Relaxed surfaces of CaNa7Ti8Te16 (P-3m1)

Miller indices refer to the conventional cell with roughly a = 8.2 Å, c = 15.0 Å. A slab's termination, or an adsorbate's site, needn't be the most stable one. Unless it was free, the lattice is the bulk crystal's, which may come from another functional.

A (10-10) slab (2 Ca, 14 Na, 32 Te and 16 Ti atoms, net moment 18 μB), relaxed in r2SCAN with the first 24 atoms held:
64
Lattice="8.1744 0 0 0 14.9353 0 0 0 28.0109" pbc="T T F"
Ti 1.866 11.203 12.132
Ti 6.308 11.203 12.132
Na 2.044 0 12.235
Na 6.131 0 12.235
Na 2.044 7.468 12.235
Na 6.131 7.468 12.235
Ti 2.221 3.732 12.337
Ti 5.953 3.732 12.337
Te 4.087 1.975 13.415
Te 0 2.148 13.404
Te 0 9.568 13.422
Te 4.087 9.789 13.415
Te 2.038 5.367 14.598
Te 6.137 5.367 14.598
Te 2.053 12.787 14.589
Te 6.122 12.787 14.589
Ti 4.087 3.732 15.57
Ca 0 0 15.774
Na 4.087 0 15.774
Ti 0 3.709 15.774
Na 0 7.468 15.774
Na 4.087 7.468 15.774
Ti 0 11.226 15.774
Ti 4.087 11.203 15.979
Te 2.048 5.031 7.523
Te 6.126 5.031 7.523
Te 2.048 12.64 7.508
Te 6.127 12.64 7.508
Na 4.087 7.342 8.45
Na 0 14.878 8.414
Na 0 7.286 8.546
Ca 4.087 14.726 8.653
Ti 0 3.87 9.002
Ti 4.087 3.891 9.011
Ti 0 11.412 9.025
Ti 4.087 11.366 8.995
Te 2.016 9.552 9.748
Te 6.158 9.552 9.748
Te 2.066 2.033 9.79
Te 6.108 2.033 9.79
Te 0 13.025 11.137
Te 0 5.293 11.24
Te 4.087 5.475 11.169
Te 4.087 12.867 11.205
Te 2.061 2.056 16.841
Te 6.113 2.056 16.841
Te 2.037 9.506 16.845
Te 6.138 9.506 16.845
Te 0 5.426 18.184
Te 4.087 5.362 18.201
Te 0 12.907 18.237
Te 4.087 12.958 18.249
Ti 1.975 3.592 19.029
Ti 6.199 3.592 19.029
Ti 2.113 11.069 18.996
Ti 6.061 11.069 18.996
Na 2.045 7.607 19.536
Na 6.129 7.607 19.536
Na 2.071 0.161 19.648
Na 6.104 0.161 19.648
Te 0 9.948 20.446
Te 4.087 2.476 20.491
Te 4.087 9.901 20.54
Te 0 2.44 20.585

A (01-11) slab (2 Ca, 14 Na, 32 Te and 16 Ti atoms, net moment 18 μB), relaxed in r2SCAN with the first 28 atoms held:
64
Lattice="8.1744 0 0 -4.0872 16.5281 0 0 0 27.8141" pbc="T T F"
Te 4.087 8.89 12.042
Te 2.034 0.583 12.064
Te 6.14 0.583 12.064
Te 0 8.693 12.143
Na 0 3.032 12.215
Ca 4.087 3.032 12.215
Na -2.044 11.296 12.215
Na 2.044 11.296 12.215
Te 4.087 13.899 12.287
Te 2.034 5.481 12.365
Te 6.14 5.481 12.365
Te 0 13.703 12.387
Ti 0 16.208 13.803
Ti 2.221 7.965 13.907
Ti 5.953 7.965 13.907
Ti 4.087 16.275 13.998
Te 0 2.259 15.193
Te -2.038 10.41 15.25
Te 2.038 10.41 15.25
Te 4.087 2.106 15.277
Na 2.044 4.548 15.413
Na 6.131 4.548 15.413
Na 0 12.812 15.413
Na 4.087 12.812 15.413
Te 0 6.99 15.55
Te 4.087 6.838 15.634
Te -2.038 15.214 15.577
Te 2.038 15.214 15.577
Te 4.097 15.647 8.506
Te 2.084 7.383 8.587
Te 6.169 7.363 8.826
Te 0.019 15.616 8.8
Na 1.997 1.385 8.885
Na 6.243 1.496 8.913
Na 4.07 9.688 8.892
Te 3.963 3.735 9.131
Te 0.204 3.837 9.127
Na 0.101 9.775 9.088
Te -2.174 12.052 9.101
Te 2.24 12.112 9.111
Ti 6.155 4.957 9.719
Ti 0.017 13.209 9.741
Ti 0.319 6.483 10.408
Ti -2.299 14.756 10.395
Ti 2.329 14.779 10.388
Ti 3.856 6.498 10.507
Ti 4.328 9.296 16.993
Ti 2.234 1.059 17.069
Ti 5.907 1.053 17.051
Ti -0.238 9.377 17.092
Ti 0.013 2.637 17.881
Ti 2.077 10.916 17.899
Te -0.164 12 18.491
Te 5.99 3.804 18.559
Te 2.144 3.909 18.583
Ca -0.065 6.142 18.558
Te 4.245 12.048 18.579
Na 1.966 14.346 18.703
Na -1.99 14.444 18.688
Te -0.02 0.233 18.784
Na 4.13 6.203 18.77
Te 2.031 8.503 18.828
Te 4.086 0.256 18.928
Te -2.033 8.47 18.966

A (10-12) slab (3 Ca, 21 Na, 48 Te and 24 Ti atoms, net moment 27 μB), relaxed in r2SCAN with the first 32 atoms held:
96
Lattice="8.1744 0 0 0 20.5798 0 0 0 28.488" pbc="T T F"
Te 2.05 1.264 12.648
Te 6.125 1.264 12.648
Te 2.053 11.583 12.687
Te 6.122 11.583 12.687
Ti 4.087 13.689 12.768
Ti 4.087 3.277 12.934
Na 2.044 8.404 12.918
Na 6.131 8.404 12.918
Ti 0 13.531 12.901
Na 2.044 18.694 12.918
Na 6.131 18.694 12.918
Ti 0 3.119 13.067
Te 2.034 5.225 13.148
Te 6.14 5.225 13.148
Te 2.038 15.543 13.187
Te 6.137 15.543 13.187
Te 0 9.025 15.132
Te 4.087 9.158 15.244
Te 0 19.402 15.224
Ti 1.866 0.895 15.413
Ti 6.308 0.895 15.413
Te 4.087 19.566 15.371
Na 0 5.969 15.486
Ca 4.087 5.969 15.486
Na 0 16.258 15.486
Na 4.087 16.258 15.486
Ti 1.866 11.042 15.56
Ti 6.308 11.042 15.56
Te 4.087 12.95 15.602
Te 4.087 2.779 15.729
Te 0 13.115 15.749
Te 0 2.912 15.84
Te 2.049 6.256 7.398
Te 6.126 6.256 7.398
Te 2.039 16.535 7.472
Te 6.136 16.535 7.472
Na 1.995 13.323 7.771
Na 6.18 13.323 7.771
Te 2.032 20.315 7.843
Te 6.143 20.315 7.843
Na 2.008 2.983 7.923
Na 6.167 2.983 7.923
Te 2.015 10.089 7.92
Te 6.16 10.089 7.92
Ti 0 8.046 8.113
Ti 4.087 8.073 8.138
Ti 4.087 18.341 8.134
Ti 0 18.362 8.147
Te 4.087 13.978 9.959
Te 4.087 3.825 10.09
Te 0 14.105 10.084
Na 0 0.568 10.247
Na 4.087 0.613 10.197
Te 0 3.853 10.189
Ti 2.055 5.868 10.161
Ti 6.12 5.868 10.161
Ca 0 10.941 10.302
Na 4.087 10.853 10.287
Ti 2.216 16.045 10.281
Ti 5.959 16.045 10.281
Te 0 17.88 10.745
Te 0 7.749 10.772
Te 4.087 7.726 10.783
Te 4.087 18.055 10.795
Te 2.045 16.97 17.648
Te 6.13 16.97 17.648
Te 2.038 6.674 17.671
Te 6.137 6.674 17.671
Ti 0 8.762 17.954
Na 2.121 13.816 18.11
Na 6.054 13.816 18.11
Na 2.077 3.509 18.174
Na 6.098 3.509 18.174
Ti 4.087 8.548 18.209
Ti 0 18.834 18.22
Ti 4.087 18.809 18.249
Te 2.046 0.312 18.302
Te 6.129 0.312 18.302
Te 2.07 10.628 18.356
Te 6.104 10.628 18.356
Ti 2.172 6.263 20.318
Ti 6.002 6.263 20.318
Ti 2.047 16.66 20.297
Ti 6.128 16.66 20.297
Ca 0 1.071 20.419
Na 4.087 1.048 20.545
Te 4.087 4.245 20.622
Te 0 4.252 20.584
Na 0 11.369 20.563
Na 4.087 11.477 20.585
Te 0 14.702 20.56
Te 4.087 14.7 20.58
Te 0 8.025 20.83
Te 4.087 8.185 20.996
Te 0 18.512 21.032
Te 4.087 18.476 21.037

A (10-11) slab (2 Ca, 14 Na, 32 Te and 16 Ti atoms, net moment 18 μB), relaxed in r2SCAN with the first 28 atoms held:
64
Lattice="8.1744 0 0 4.0872 16.5281 0 0 0 27.8141" pbc="T T F"
Te 2.05 2.322 11.944
Te 6.125 2.322 11.944
Te 8.174 10.539 11.93
Te 4.087 10.701 11.995
Ti 8.174 0.428 12.122
Ti 2.221 8.651 12.216
Ti 5.953 8.651 12.216
Ti 4.087 0.32 12.297
Te 4.087 6.622 12.681
Te 6.122 14.93 12.7
Te 10.227 14.93 12.7
Te 8.174 6.824 12.769
Na 4.087 3.716 13.907
Na 8.174 3.716 13.907
Na 6.131 11.98 13.907
Na 10.218 11.98 13.907
Te 8.174 0.608 15.045
Te 4.087 0.81 15.133
Te 6.14 9.03 15.114
Te 10.209 9.03 15.114
Ti 4.087 7.112 15.517
Ti 6.308 15.309 15.598
Ti 10.041 15.309 15.598
Ti 8.174 7.003 15.692
Te 8.174 13.259 15.819
Te 2.05 5.11 15.87
Te 6.125 5.11 15.87
Te 4.087 13.42 15.884
Na 6.161 14.831 7.599
Na 4.174 6.452 7.76
Te 8.177 3.671 8.442
Te 4.088 3.514 8.534
Te 6.175 11.934 8.597
Te 10.234 12.022 8.552
Ti 1.888 1.881 9.337
Ti 6.288 1.881 9.326
Te 6.133 8.297 9.339
Ti 8.318 10.166 9.313
Te 4.069 16.362 9.299
Te 8.182 16.482 9.33
Te 2.064 8.139 9.357
Ti 3.962 10.171 9.408
Na 1.937 5.23 10.588
Na 6.266 5.291 10.561
Na 4.094 13.525 10.565
Ca 8.202 13.537 10.567
Na 2.023 2.207 17.221
Ca 4.104 10.468 17.214
Na 6.107 2.148 17.273
Na 8.17 10.409 17.266
Ti 8.049 13.788 18.42
Ti 2.045 5.57 18.47
Ti 6.115 5.571 18.482
Te 8.153 7.527 18.529
Te 4.089 7.561 18.467
Ti 4.241 13.799 18.485
Te 10.208 15.66 18.482
Te 6.18 15.827 18.464
Te 10.262 12.03 19.213
Te 8.168 3.839 19.327
Te 4.076 3.881 19.316
Te 6.138 11.934 19.258
Na 8.118 0.883 20.088
Na 10.167 9.147 20.214
